Relaxed structures: Cu6Sn5 with Ni on 3 of 12 Cu sites

The cell and atoms relaxed within their starting symmetry. The learned potential PET-MAD chose the sites of any additives.

The crystal (Cu9Ni3Sn10), relaxed in r2SCAN:
22
Lattice="6.5559 0.0015 0.0061 2.5756 6.0155 0.0141 1.2562 0.8406 9.5805" pbc="T T T"
Cu 6.555 0.011 0.009
Sn 4.936 4.67 0.343
Cu 1.895 1.306 1.032
Sn 8.036 3.954 1.473
Cu 3.833 2.667 1.926
Ni 3.572 5.26 2.39
Sn 6.051 1.291 2.455
Cu 5.77 3.915 2.878
Sn 3.044 0.544 3.409
Ni 7.827 5.168 3.824
Sn 3.448 3.756 4.443
Cu 0.66 0.427 4.78
Sn 6.888 3.149 5.122
Cu 2.57 1.663 5.804
Sn 7.427 6.249 6.155
Cu 4.599 2.911 6.688
Ni 6.849 1.632 7.181
Sn 4.282 5.509 7.203
Cu 6.549 4.195 7.664
Sn 2.352 2.946 8.188
Cu 8.48 5.581 8.597
Sn 5.44 2.194 9.24
